Relaxed structures from a DFT study of these cases:
- trimethylaluminium adsorbed on a full inhibitor layer of aniline (bound by aniline + OH* → C6H6N* + H2O; 4.5 per nm²) on amorphous Al2O3 with 7.2 OH per nm²
- the reaction O-H* + AlMe3 → O-AlMe2* + CH4 (AlMe3 = trimethylaluminium) at a full inhibitor layer of aniline (bound by aniline + OH* → C6H6N* + H2O; 4.5 per nm²) on amorphous Al2O3 with 7.2 OH per nm²
- the reaction AlMe3 → AlMe2* + Me* (AlMe3 = trimethylaluminium) at a full inhibitor layer of aniline (bound by aniline + OH* → C6H6N* + H2O; 4.5 per nm²) on amorphous Al2O3 with 7.2 OH per nm²
- the reaction [C6H5N]H* + AlMe3 → [C6H5N]AlMe2* + CH4 (AlMe3 = trimethylaluminium) at a full inhibitor layer of aniline (bound by aniline + OH* → C6H6N* + H2O; 4.5 per nm²) on amorphous Al2O3 with 7.2 OH per nm²
- trimethylaluminium adsorbed on a full inhibitor layer of aniline (bound by aniline + OH* → C6H6N* + H2O; 4.5 per nm²), less one molecule per cell, on amorphous Al2O3 with 7.2 OH per nm²
- the reaction AlMe3 → AlMe2* + Me* (AlMe3 = trimethylaluminium) at a full inhibitor layer of aniline (bound by aniline + OH* → C6H6N* + H2O; 4.5 per nm²), less one molecule per cell, on amorphous Al2O3 with 7.2 OH per nm²
- the reaction [C6H5N]H* + AlMe3 → [C6H5N]AlMe2* + CH4 (AlMe3 = trimethylaluminium) at a full inhibitor layer of aniline (bound by aniline + OH* → C6H6N* + H2O; 4.5 per nm²), less one molecule per cell, on amorphous Al2O3 with 7.2 OH per nm²
- the reaction O-H* + AlMe3 → O-AlMe2* + CH4 (AlMe3 = trimethylaluminium) at a full inhibitor layer of aniline (bound by aniline + OH* → C6H6N* + H2O; 4.5 per nm²), less one molecule per cell, on amorphous Al2O3 with 7.2 OH per nm²

They can include metastable forms and reference structures, such as a clean host or a free molecule. Learned potentials proposed many of the starting structures, and made any amorphous part.

A slab (Al37C33H48N5O56), relaxed in r2SCAN+rVV10 with the first 52 atoms held:
179
Lattice="10.3634 0 0 -0.0736 10.699 0 0 0 32.5" pbc="T T F"
H 0.559 4.656 6
H 9.607 0.713 6.199
H 5.632 10.403 6.731
O 0.467 5.129 6.829
O 9.748 10.666 6.761
H 9.216 6.821 7.071
O 5.081 10.394 7.52
H 5.85 3.325 7.611
H 1.074 0.032 7.696
O 8.667 6.339 7.703
O 9.895 2.857 7.856
O 7.309 9.059 7.923
O 7.394 1.112 8.008
O 5.21 2.731 8.013
O 2.407 3.369 8.13
Al 9.449 4.684 8.081
Al 1.776 5.05 8.104
O 2.843 6.349 8.106
Al 8.641 10.293 8.097
O 1.708 0.529 8.281
Al 1.059 2.227 8.485
Al 5.694 1.061 8.626
O 7.882 4.029 8.639
O 9.609 8.793 8.656
Al 8.473 2.212 8.85
Al 5.698 9.097 8.78
Al 8.071 7.672 8.858
O 3.776 9.044 9.201
Al 3.864 3.176 9.336
O 0.419 4.942 9.326
O 9.387 0.712 9.424
Al 3.141 7.388 9.432
O 4.031 1.361 9.509
O 6.329 7.542 9.528
Al 2.936 10.63 9.5
O 5.972 10.427 9.972
Al 6.879 4.149 10.114
O 0.801 2.328 10.245
O 5.134 4.168 10.174
Al 10.305 8.272 10.16
O 1.593 7.613 10.329
O 9.011 7.104 10.36
O 7.605 2.534 10.503
O 2.728 4.054 10.619
Al 0.226 0.58 10.739
O 4.096 6.629 10.674
Al 0.954 4.024 10.781
O 1.936 10.629 10.955
O 7.274 5.504 11.122
Al 5.875 6.843 11.183
O 9.971 9.604 11.252
Al 4.009 4.947 11.604
Al 5.888 10.11 11.626
Al 8.891 5.949 11.696
O 10.015 4.53 11.907
Al 8.026 1.814 12.074
Al 2.016 7.199 12.11
O 9.735 1.295 12.236
O 6.393 8.472 12.221
O 4.401 10.578 12.463
O 6.886 0.561 12.555
O 5.279 5.938 12.597
O 0.269 7.384 12.626
O 4.526 3.543 12.73
O 2.53 5.618 12.7
Al 2.571 10.382 12.657
Al 10.129 9.084 12.889
O 2.747 8.545 13.014
O 7.687 3.142 13.166
O 2.319 1.407 13.293
O 8.589 5.925 13.506
O 0.888 10.203 13.546
Al 0.397 1.158 13.726
Al 6.037 3.392 13.702
Al 9.618 4.333 13.733
Al 3.548 2.524 13.79
Al 7.125 8.574 13.907
Al 5.456 0.26 13.971
O 8.876 8.571 13.988
O 0.288 2.889 14.259
Al 5.182 6.185 14.286
O 5.181 1.933 14.44
O 0.508 5.446 14.429
Al 9.989 6.992 14.436
H 1.214 3.227 14.476
Al 2.265 5.381 14.642
O 2.687 3.648 14.827
O 3.604 6.661 14.847
O 6.541 7.179 14.776
O 4.1 9.875 14.829
O 6.744 10.104 14.799
O 6.069 4.729 14.889
Al 2.953 8.356 14.889
O 9.452 0.936 15.092
Al 7.657 5.629 15.098
O 1.064 8.016 15.082
O 8.694 4.126 15.328
H 2.462 0.736 15.817
H 4.087 9.982 15.803
Al 8.075 0.095 15.888
Al 9.316 2.582 15.919
H 0.982 8.181 16.03
N 8.856 6.762 16.109
H 6.919 2.278 16.189
H 8.432 7.694 16.241
H 4.003 1.419 16.346
H 1.663 6.429 16.409
C 2.927 1.41 16.547
N 7.653 1.82 16.735
Al 2.328 3.319 16.773
C 2.042 5.475 16.768
H 5.291 7.304 16.825
N 2.987 8.682 16.803
H 0.446 0.24 17.133
N 0.309 2.905 17.221
H 2.39 9.425 17.156
N 8.215 9.517 17.173
H 5.704 10.449 17.161
H 2.932 5.748 17.323
H 2.827 0.941 17.526
H 1.285 5.254 17.516
C 9.202 6.374 17.452
H 9.132 9.26 17.509
H 5.719 3.45 17.615
H 0.036 3.812 17.606
H 7.703 4.832 17.564
H 0.433 7.801 17.741
C 4.737 7.263 17.755
C 3.545 7.994 17.876
C 0.487 0.635 18.142
C 7.301 2.085 18.118
C 8.477 5.374 18.098
C 6.036 10.066 18.122
C 10.167 7.045 18.2
C 7.304 9.489 18.247
C 0.433 2.011 18.338
C 6.269 2.966 18.418
H 4.002 4.257 18.432
C 3.105 3.651 18.56
H 6.202 6.051 18.719
C 5.261 6.572 18.834
H 8.729 0.74 18.969
H 4.327 0.016 19.098
H 3.379 2.749 19.108
C 2.959 8.027 19.145
H 0.421 9.415 19.076
C 7.962 1.46 19.17
H 2.47 4.265 19.203
C 5.211 10.223 19.223
C 0.473 10.482 19.234
H 2.099 8.661 19.292
C 8.683 5.067 19.435
C 0.009 6.752 19.543
C 7.668 8.983 19.499
C 0.521 2.506 19.637
H 8.629 8.505 19.621
C 5.926 3.223 19.743
H 0.494 3.574 19.795
H 8.094 4.289 19.898
H 5.132 3.92 19.956
C 4.629 6.568 20.072
H 0.765 7.289 20.097
C 9.626 5.77 20.17
C 3.473 7.317 20.218
C 0.626 0.276 20.529
C 7.598 1.694 20.486
C 5.604 9.762 20.47
C 6.828 9.118 20.592
C 0.633 1.651 20.72
C 6.58 2.585 20.785
H 5.056 6.031 20.91
H 9.784 5.544 21.218
H 2.982 7.379 21.185
H 8.115 1.155 21.269
H 4.953 9.883 21.327
H 0.597 10.296 21.371
H 7.141 8.72 21.551
H 0.701 2.065 21.72
H 6.292 2.78 21.811

A slab (Al37C33H48N5O56), relaxed in r2SCAN+rVV10 with the first 52 atoms held:
179
Lattice="10.3634 0 0 -0.0736 10.699 0 0 0 32.5" pbc="T T F"
H 0.559 4.656 6
H 9.607 0.713 6.199
H 5.632 10.403 6.731
O 0.467 5.129 6.829
O 9.748 10.666 6.761
H 9.216 6.821 7.071
O 5.081 10.394 7.52
H 5.85 3.325 7.611
H 1.074 0.032 7.696
O 8.667 6.339 7.703
O 9.895 2.857 7.856
O 7.309 9.059 7.923
O 7.394 1.112 8.008
O 5.21 2.731 8.013
O 2.407 3.369 8.13
Al 9.449 4.684 8.081
Al 1.776 5.05 8.104
O 2.843 6.349 8.106
Al 8.641 10.293 8.097
O 1.708 0.529 8.281
Al 1.059 2.227 8.485
Al 5.694 1.061 8.626
O 7.882 4.029 8.639
O 9.609 8.793 8.656
Al 8.473 2.212 8.85
Al 5.698 9.097 8.78
Al 8.071 7.672 8.858
O 3.776 9.044 9.201
Al 3.864 3.176 9.336
O 0.419 4.942 9.326
O 9.387 0.712 9.424
Al 3.141 7.388 9.432
O 4.031 1.361 9.509
O 6.329 7.542 9.528
Al 2.936 10.63 9.5
O 5.972 10.427 9.972
Al 6.879 4.149 10.114
O 0.801 2.328 10.245
O 5.134 4.168 10.174
Al 10.305 8.272 10.16
O 1.593 7.613 10.329
O 9.011 7.104 10.36
O 7.605 2.534 10.503
O 2.728 4.054 10.619
Al 0.226 0.58 10.739
O 4.096 6.629 10.674
Al 0.954 4.024 10.781
O 1.936 10.629 10.955
O 7.274 5.504 11.122
Al 5.875 6.843 11.183
O 9.971 9.604 11.252
Al 4.009 4.947 11.604
Al 5.887 10.108 11.626
Al 8.891 5.948 11.695
O 10.019 4.533 11.91
Al 8.023 1.814 12.075
Al 2.017 7.201 12.111
O 9.733 1.296 12.235
O 6.393 8.47 12.222
O 4.4 10.576 12.462
O 6.885 0.556 12.558
O 5.28 5.936 12.596
O 0.272 7.388 12.629
O 4.523 3.544 12.729
O 2.532 5.62 12.702
Al 2.571 10.382 12.657
Al 10.129 9.086 12.89
O 2.747 8.547 13.017
O 7.678 3.138 13.166
O 2.319 1.405 13.295
O 8.593 5.927 13.506
O 0.886 10.206 13.549
Al 0.394 1.162 13.723
Al 6.033 3.392 13.702
Al 9.631 4.34 13.736
Al 3.547 2.524 13.788
Al 7.126 8.575 13.908
Al 5.456 0.261 13.97
O 8.877 8.574 13.99
O 0.292 2.891 14.257
Al 5.184 6.186 14.284
O 5.177 1.932 14.439
O 0.514 5.453 14.434
Al 9.99 6.998 14.439
H 1.221 3.225 14.48
Al 2.272 5.382 14.637
O 2.684 3.645 14.826
O 3.608 6.665 14.846
O 6.543 7.179 14.776
O 4.094 9.881 14.833
O 6.74 10.103 14.803
O 6.067 4.729 14.89
Al 2.954 8.358 14.893
O 9.447 0.939 15.089
Al 7.657 5.628 15.094
O 1.064 8.023 15.086
O 8.696 4.127 15.325
H 2.528 0.763 15.828
H 4.08 10.004 15.804
Al 8.074 0.094 15.888
Al 9.314 2.584 15.917
H 0.981 8.189 16.034
N 8.857 6.759 16.109
H 6.916 2.278 16.191
H 8.433 7.69 16.247
H 4.052 1.454 16.394
H 1.683 6.428 16.388
C 2.973 1.431 16.575
N 7.65 1.82 16.737
Al 2.343 3.331 16.784
C 2.053 5.477 16.764
H 5.285 7.301 16.826
N 2.98 8.68 16.81
H 0.46 0.242 17.085
N 0.315 2.901 17.214
H 2.383 9.423 17.164
N 8.226 9.512 17.17
H 5.708 10.425 17.195
H 2.93 5.755 17.337
C 9.201 6.36 17.45
H 2.854 0.953 17.548
H 1.278 5.261 17.493
H 9.149 9.257 17.491
H 5.699 3.431 17.627
H 0.042 3.803 17.611
H 7.675 4.845 17.56
H 0.464 7.751 17.739
C 4.737 7.267 17.759
C 3.546 7.999 17.883
C 0.494 0.621 18.1
C 7.297 2.079 18.121
C 8.46 5.371 18.094
C 10.182 7.01 18.198
C 6.057 10.046 18.151
C 0.438 1.993 18.319
C 7.33 9.476 18.257
C 6.255 2.949 18.426
H 3.985 4.274 18.466
C 3.083 3.675 18.588
H 6.208 6.062 18.722
C 5.269 6.583 18.839
H 8.74 0.745 18.964
H 0.432 9.387 19.001
C 7.967 1.459 19.17
H 3.343 2.778 19.152
H 2.439 4.301 19.213
C 2.968 8.038 19.158
C 0.481 10.45 19.178
H 4.284 10.681 19.153
H 2.108 8.672 19.309
C 5.246 10.194 19.263
C 8.666 5.053 19.429
C 0.027 6.703 19.538
C 7.715 8.971 19.503
C 0.521 2.467 19.626
H 8.681 8.499 19.611
C 5.915 3.199 19.754
H 0.49 3.532 19.802
H 8.064 4.285 19.891
H 5.116 3.89 19.971
C 4.646 6.587 20.082
H 0.799 7.22 20.088
C 9.627 5.732 20.163
C 3.492 7.338 20.232
C 0.633 0.223 20.481
C 7.606 1.687 20.487
C 5.66 9.735 20.505
C 6.89 9.099 20.608
C 0.636 1.594 20.695
C 6.58 2.566 20.791
H 5.081 6.055 20.92
H 9.787 5.497 21.209
H 3.008 7.407 21.202
H 8.133 1.153 21.268
H 0.608 10.228 21.312
H 5.021 9.85 21.372
H 7.221 8.703 21.563
H 0.702 1.992 21.701
H 6.293 2.755 21.819

A slab (Al37C33H48N5O56), relaxed in r2SCAN+rVV10 with the first 52 atoms held:
179
Lattice="10.3634 0 0 -0.0736 10.699 0 0 0 32.5" pbc="T T F"
H 0.559 4.656 6
H 9.607 0.713 6.199
H 5.632 10.403 6.731
O 0.467 5.129 6.829
O 9.748 10.666 6.761
H 9.216 6.821 7.071
O 5.081 10.394 7.52
H 5.85 3.325 7.611
H 1.074 0.032 7.696
O 8.667 6.339 7.703
O 9.895 2.857 7.856
O 7.309 9.059 7.923
O 7.394 1.112 8.008
O 5.21 2.731 8.013
O 2.407 3.369 8.13
Al 9.449 4.684 8.081
Al 1.776 5.05 8.104
O 2.843 6.349 8.106
Al 8.641 10.293 8.097
O 1.708 0.529 8.281
Al 1.059 2.227 8.485
Al 5.694 1.061 8.626
O 7.882 4.029 8.639
O 9.609 8.793 8.656
Al 8.473 2.212 8.85
Al 5.698 9.097 8.78
Al 8.071 7.672 8.858
O 3.776 9.044 9.201
Al 3.864 3.176 9.336
O 0.419 4.942 9.326
O 9.387 0.712 9.424
Al 3.141 7.388 9.432
O 4.031 1.361 9.509
O 6.329 7.542 9.528
Al 2.936 10.63 9.5
O 5.972 10.427 9.972
Al 6.879 4.149 10.114
O 0.801 2.328 10.245
O 5.134 4.168 10.174
Al 10.305 8.272 10.16
O 1.593 7.613 10.329
O 9.011 7.104 10.36
O 7.605 2.534 10.503
O 2.728 4.054 10.619
Al 0.226 0.58 10.739
O 4.096 6.629 10.674
Al 0.954 4.024 10.781
O 1.936 10.629 10.955
O 7.274 5.504 11.122
Al 5.875 6.843 11.183
O 9.971 9.604 11.252
Al 4.009 4.947 11.604
Al 5.866 10.101 11.628
Al 8.896 5.937 11.71
O 10.072 4.549 11.966
Al 7.999 1.808 12.09
Al 1.997 7.289 12.096
O 9.73 1.334 12.221
O 6.38 8.453 12.204
O 4.378 10.545 12.485
O 6.87 0.527 12.58
O 2.501 5.673 12.58
O 5.242 5.957 12.617
O 4.487 3.55 12.736
O 0.282 7.419 12.671
Al 2.537 10.402 12.672
Al 10.101 9.114 12.904
O 2.713 8.566 13.086
O 7.577 3.114 13.151
O 2.304 1.431 13.269
O 8.638 5.934 13.517
O 0.847 10.247 13.56
Al 0.36 1.222 13.744
Al 5.975 3.374 13.716
Al 3.487 2.568 13.819
Al 9.742 4.38 13.82
Al 7.101 8.541 13.884
Al 5.421 0.234 13.984
O 8.849 8.575 13.992
Al 2.307 5.379 14.323
Al 5.138 6.175 14.315
O 0.35 2.923 14.39
O 5.093 1.904 14.473
Al 9.99 7.038 14.506
O 0.59 5.519 14.558
H 1.307 3.25 14.675
O 2.675 3.76 14.78
O 6.499 7.172 14.784
O 6.7 10.033 14.818
O 9.305 1.009 14.947
O 6.037 4.725 14.89
O 3.515 6.606 14.896
O 4.095 9.8 14.883
Al 2.87 8.348 15.014
Al 7.639 5.619 15.068
O 1.026 8.048 15.197
O 8.678 4.137 15.284
H 2.279 0.565 15.442
Al 8.075 0.059 15.808
H 4.261 9.88 15.835
H 6.685 2.042 15.884
Al 9.139 2.572 15.934
N 8.843 6.72 16.096
H 0.961 8.181 16.157
H 8.502 7.671 16.275
C 2.245 0.952 16.456
N 7.398 1.731 16.545
H 2.945 1.791 16.542
H 1.255 1.368 16.653
H 9.908 9.955 16.732
H 5.043 6.99 16.899
H 5.343 3.357 17.031
H 1.451 4.167 17.039
N 2.866 8.647 16.966
H 5.524 9.211 16.983
N 8.95 9.696 16.969
H 5.075 0.231 17.279
H 7.396 4.916 17.406
C 9.133 6.197 17.416
N 9.937 2.354 17.548
C 5.515 10.046 17.674
C 6.863 2.059 17.835
H 0.553 7.347 17.795
Al 2.619 10.289 17.763
C 5.766 2.912 17.929
C 4.534 7.038 17.855
H 6.527 10.351 17.894
H 9.41 1.638 18.027
C 8.229 5.307 17.989
C 3.359 7.804 17.974
C 1.384 3.868 18.079
C 10.174 6.671 18.203
H 7.135 8.186 18.267
C 8.9 9.416 18.343
C 0.43 2.921 18.461
H 5.081 9.726 18.617
H 2.895 5.217 18.709
H 6.054 5.91 18.837
H 0.292 10.563 18.796
C 7.875 8.648 18.907
H 8.167 0.78 18.986
C 7.365 1.502 19.011
C 2.202 4.45 19.026
C 5.127 6.448 18.961
C 5.199 3.187 19.165
H 4.339 3.83 19.21
C 9.883 9.916 19.204
C 8.322 4.931 19.319
C 2.776 7.833 19.259
H 1.841 8.368 19.389
C 10.253 6.323 19.545
C 3.001 0.18 19.599
H 3.348 1.217 19.551
H 7.601 4.24 19.732
C 0.373 2.547 19.816
H 9.992 1.824 20.131
C 9.327 5.462 20.11
H 3.67 10.294 20.143
H 2.096 0.195 20.206
C 6.793 1.777 20.245
C 4.572 6.564 20.229
H 0.687 6.721 20.153
C 5.7 2.625 20.331
C 7.806 8.45 20.275
C 2.14 4.078 20.367
C 3.377 7.256 20.365
C 9.83 9.692 20.574
H 6.994 7.855 20.675
C 1.224 3.109 20.751
H 7.204 1.301 21.128
H 2.796 4.542 21.094
H 5.053 6.1 21.082
C 8.78 8.971 21.123
H 9.403 5.189 21.155
H 0.241 10.106 21.211
H 5.225 2.833 21.282
H 2.896 7.341 21.334
H 1.156 2.8 21.788
H 8.727 8.802 22.191

A slab (Al37C32H44N5O56), relaxed in r2SCAN+rVV10 with the first 52 atoms held:
174
Lattice="10.3634 0 0 -0.0736 10.699 0 0 0 32.5" pbc="T T F"
H 0.559 4.656 6
H 9.607 0.713 6.199
H 5.632 10.403 6.731
O 0.467 5.129 6.829
O 9.748 10.666 6.761
H 9.216 6.821 7.071
O 5.081 10.394 7.52
H 5.85 3.325 7.611
H 1.074 0.032 7.696
O 8.667 6.339 7.703
O 9.895 2.857 7.856
O 7.309 9.059 7.923
O 7.394 1.112 8.008
O 5.21 2.731 8.013
O 2.407 3.369 8.13
Al 9.449 4.684 8.081
Al 1.776 5.05 8.104
O 2.843 6.349 8.106
Al 8.641 10.293 8.097
O 1.708 0.529 8.281
Al 1.059 2.227 8.485
Al 5.694 1.061 8.626
O 7.882 4.029 8.639
O 9.609 8.793 8.656
Al 8.473 2.212 8.85
Al 5.698 9.097 8.78
Al 8.071 7.672 8.858
O 3.776 9.044 9.201
Al 3.864 3.176 9.336
O 0.419 4.942 9.326
O 9.387 0.712 9.424
Al 3.141 7.388 9.432
O 4.031 1.361 9.509
O 6.329 7.542 9.528
Al 2.936 10.63 9.5
O 5.972 10.427 9.972
Al 6.879 4.149 10.114
O 0.801 2.328 10.245
O 5.134 4.168 10.174
Al 10.305 8.272 10.16
O 1.593 7.613 10.329
O 9.011 7.104 10.36
O 7.605 2.534 10.503
O 2.728 4.054 10.619
Al 0.226 0.58 10.739
O 4.096 6.629 10.674
Al 0.954 4.024 10.781
O 1.936 10.629 10.955
O 7.274 5.504 11.122
Al 5.875 6.843 11.183
O 9.971 9.604 11.252
Al 4.009 4.947 11.604
Al 5.875 10.099 11.627
Al 8.894 5.933 11.709
O 10.075 4.561 11.961
Al 8.003 1.809 12.09
Al 2.004 7.294 12.102
O 9.73 1.33 12.214
O 6.388 8.447 12.193
O 4.385 10.539 12.478
O 6.88 0.521 12.584
O 2.508 5.679 12.589
O 5.241 5.96 12.619
O 4.498 3.546 12.715
O 0.294 7.432 12.689
Al 2.542 10.411 12.673
Al 10.103 9.123 12.904
O 7.582 3.121 13.142
O 2.717 8.576 13.095
O 2.327 1.427 13.276
O 8.65 5.936 13.521
O 0.84 10.261 13.561
Al 0.358 1.241 13.744
Al 5.981 3.38 13.702
Al 3.5 2.577 13.809
Al 9.758 4.382 13.825
Al 7.103 8.524 13.87
Al 5.421 0.233 13.98
O 8.851 8.585 13.995
O 0.394 2.948 14.306
Al 2.319 5.388 14.336
Al 5.138 6.171 14.32
O 5.105 1.909 14.454
Al 10.004 7.047 14.515
H 1.321 3.256 14.629
O 0.601 5.528 14.573
O 2.731 3.781 14.788
O 6.508 7.16 14.773
O 6.685 9.999 14.812
O 9.271 1.067 14.928
O 6.041 4.721 14.884
O 3.523 6.625 14.908
O 4.1 9.848 14.89
Al 2.89 8.37 15.012
Al 7.641 5.618 15.062
O 1.047 8.058 15.223
O 8.679 4.127 15.285
H 2.014 0.496 15.452
Al 8.079 0.034 15.751
H 6.569 1.916 15.8
H 4.268 9.842 15.851
Al 8.981 2.554 15.988
N 8.834 6.722 16.1
H 0.931 8.234 16.167
H 8.484 7.67 16.266
C 2.016 0.944 16.443
H 2.615 1.86 16.43
N 7.27 1.635 16.487
H 1.003 1.25 16.713
H 9.956 10.032 16.721
H 5.306 3.384 16.914
N 2.992 8.75 16.943
N 9.002 9.73 16.909
H 1.209 4.154 16.995
H 5.23 7.218 16.955
H 7.399 4.881 17.404
C 9.102 6.212 17.43
N 9.721 2.355 17.629
Al 2.661 10.376 17.72
C 6.66 1.933 17.757
C 5.655 2.898 17.82
H 0.474 7.42 17.827
C 4.66 7.184 17.878
C 1.219 3.846 18.036
C 8.218 5.296 17.991
C 3.455 7.901 17.964
H 6.946 8.515 18.089
H 9.147 1.714 18.163
C 10.113 6.725 18.233
C 8.863 9.476 18.273
C 0.288 2.903 18.48
H 2.767 5.202 18.571
C 7.722 8.841 18.775
H 0.326 10.47 18.822
H 7.821 0.551 18.927
C 7.075 1.328 18.94
C 2.099 4.428 18.928
H 6.139 6.037 18.901
C 5.121 3.263 19.045
C 5.185 6.535 18.985
H 4.355 4.015 19.073
C 2.787 7.856 19.202
C 9.84 9.894 19.185
C 8.312 4.92 19.322
H 1.835 8.369 19.294
C 3.246 0.193 19.521
H 3.281 1.282 19.591
C 10.185 6.385 19.576
H 7.613 4.196 19.722
C 0.317 2.524 19.834
H 4.155 10.495 19.794
C 9.285 5.487 20.128
C 7.568 8.645 20.138
C 6.53 1.694 20.164
H 9.952 1.802 20.191
C 5.553 2.674 20.226
C 4.536 6.561 20.214
H 0.597 6.813 20.195
C 2.117 4.056 20.27
C 3.325 7.228 20.313
H 2.468 10.54 20.278
H 6.669 8.161 20.498
C 9.69 9.682 20.548
C 1.227 3.086 20.711
H 2.816 4.518 20.955
C 8.549 9.058 21.036
H 6.879 1.195 21.061
H 4.973 6.061 21.071
H 5.11 2.964 21.171
H 9.36 5.213 21.172
H 0.098 10.03 21.227
H 2.785 7.252 21.253
H 1.227 2.778 21.752
H 8.424 8.894 22.099

A slab (Al37C27H43N4O57), relaxed in r2SCAN+rVV10 with the first 52 atoms held:
168
Lattice="10.3634 0 0 -0.0736 10.699 0 0 0 30" pbc="T T F"
H 0.559 4.656 6
H 9.607 0.713 6.199
H 5.632 10.403 6.731
O 0.467 5.129 6.829
O 9.748 10.666 6.761
H 9.216 6.821 7.071
O 5.081 10.394 7.52
H 5.85 3.325 7.611
H 1.074 0.032 7.696
O 8.667 6.339 7.703
O 9.895 2.857 7.856
O 7.309 9.059 7.923
O 7.394 1.112 8.008
O 5.21 2.731 8.013
O 2.407 3.369 8.13
Al 9.449 4.684 8.081
Al 1.776 5.05 8.104
O 2.843 6.349 8.106
Al 8.641 10.293 8.097
O 1.708 0.529 8.281
Al 1.059 2.227 8.485
Al 5.694 1.061 8.626
O 7.882 4.029 8.639
O 9.609 8.793 8.656
Al 8.473 2.212 8.85
Al 5.698 9.097 8.78
Al 8.071 7.672 8.858
O 3.776 9.044 9.201
Al 3.864 3.176 9.336
O 0.419 4.942 9.326
O 9.387 0.712 9.424
Al 3.141 7.388 9.432
O 4.031 1.361 9.509
O 6.329 7.542 9.528
Al 2.936 10.63 9.5
O 5.972 10.427 9.972
Al 6.879 4.149 10.114
O 0.801 2.328 10.245
O 5.134 4.168 10.174
Al 10.305 8.272 10.16
O 1.593 7.613 10.329
O 9.011 7.104 10.36
O 7.605 2.534 10.503
O 2.728 4.054 10.619
Al 0.226 0.58 10.739
O 4.096 6.629 10.674
Al 0.954 4.024 10.781
O 1.936 10.629 10.955
O 7.274 5.504 11.122
Al 5.875 6.843 11.183
O 9.971 9.604 11.252
Al 4.009 4.947 11.604
Al 5.872 10.113 11.641
Al 8.894 5.919 11.704
O 10.043 4.514 11.939
Al 8.012 1.799 12.086
Al 1.995 7.281 12.077
O 9.734 1.303 12.235
O 6.357 8.45 12.213
O 4.377 10.551 12.502
O 6.875 0.54 12.587
O 2.493 5.664 12.56
O 5.245 5.954 12.618
O 0.277 7.43 12.642
Al 2.537 10.388 12.698
O 4.506 3.567 12.758
Al 10.091 9.131 12.893
O 2.729 8.543 13.072
O 7.633 3.108 13.174
O 2.301 1.412 13.33
O 8.6 5.895 13.501
O 0.865 10.218 13.576
Al 6.018 3.37 13.742
Al 0.35 1.201 13.777
Al 3.519 2.535 13.769
Al 9.663 4.287 13.809
Al 7.083 8.514 13.896
O 8.828 8.584 13.938
Al 5.371 0.218 14.037
Al 2.253 5.418 14.298
Al 5.159 6.15 14.322
O 0.236 2.862 14.45
O 0.536 5.474 14.428
Al 9.953 7.006 14.397
O 5.093 1.917 14.481
H 1.606 3.355 14.735
O 2.585 3.725 14.718
O 6.508 7.147 14.823
O 6.638 9.996 14.827
O 6.047 4.709 14.91
O 3.517 6.567 14.854
O 3.94 9.947 14.911
O 9.37 0.872 15.03
Al 2.872 8.32 14.957
Al 7.662 5.618 15.143
O 1.036 7.924 15.2
O 8.648 4.124 15.353
Al 7.996 10.667 15.809
Al 9.226 2.525 15.882
O 8.911 6.727 15.895
H 4.014 9.925 15.891
H 6.718 2.015 15.954
H 1.029 7.659 16.136
H 1.902 2.241 16.28
H 8.66 7.57 16.327
H 0.876 5.24 16.512
N 7.442 1.632 16.561
N 3.057 8.571 16.843
H 5.077 6.809 16.914
N 8.716 9.421 16.938
H 9.731 9.473 16.913
H 3.921 1.07 17.036
C 1.891 1.711 17.219
H 2.444 9.302 17.196
H 5.3 3.06 17.303
N 9.996 2.562 17.632
H 7.629 4.637 17.594
C 1.079 5.397 17.569
C 3.034 1.059 17.659
H 6.188 9.145 17.734
H 2.113 5.127 17.797
H 0.968 6.466 17.784
C 4.458 6.816 17.803
C 6.937 1.797 17.894
C 3.415 7.745 17.905
C 0.756 1.778 18.024
C 5.801 2.569 18.132
H 9.221 2.265 18.232
C 8.285 8.961 18.191
C 8.182 5.001 18.47
H 8.115 6.094 18.475
C 6.923 8.88 18.49
Al 10.08 4.419 18.599
H 5.599 5.285 18.742
H 8.433 0.557 18.817
C 4.762 5.961 18.849
C 3.069 0.446 18.904
H 10.27 8.638 18.943
C 7.582 1.203 18.981
C 2.746 7.819 19.139
C 9.21 8.591 19.173
H 3.895 10.651 19.249
C 0.782 1.133 19.265
H 7.618 4.653 19.342
H 1.951 8.546 19.256
C 5.312 2.721 19.422
H 4.409 3.298 19.576
C 1.928 0.48 19.697
C 6.504 8.484 19.751
H 10.283 1.192 19.917
C 4.054 6.01 20.044
H 5.443 8.437 19.966
C 3.052 6.964 20.185
C 7.11 1.389 20.274
C 8.784 8.174 20.425
C 5.967 2.142 20.501
C 0.202 4.055 20.48
H 1.216 3.671 20.63
H 1.931 0.005 20.671
C 7.427 8.131 20.728
H 4.302 5.343 20.86
H 9.874 3.387 21.006
H 0.151 5.017 21.008
H 7.628 0.909 21.096
H 2.494 7.036 21.112
H 9.519 7.882 21.167
H 5.586 2.272 21.506
H 7.092 7.806 21.705
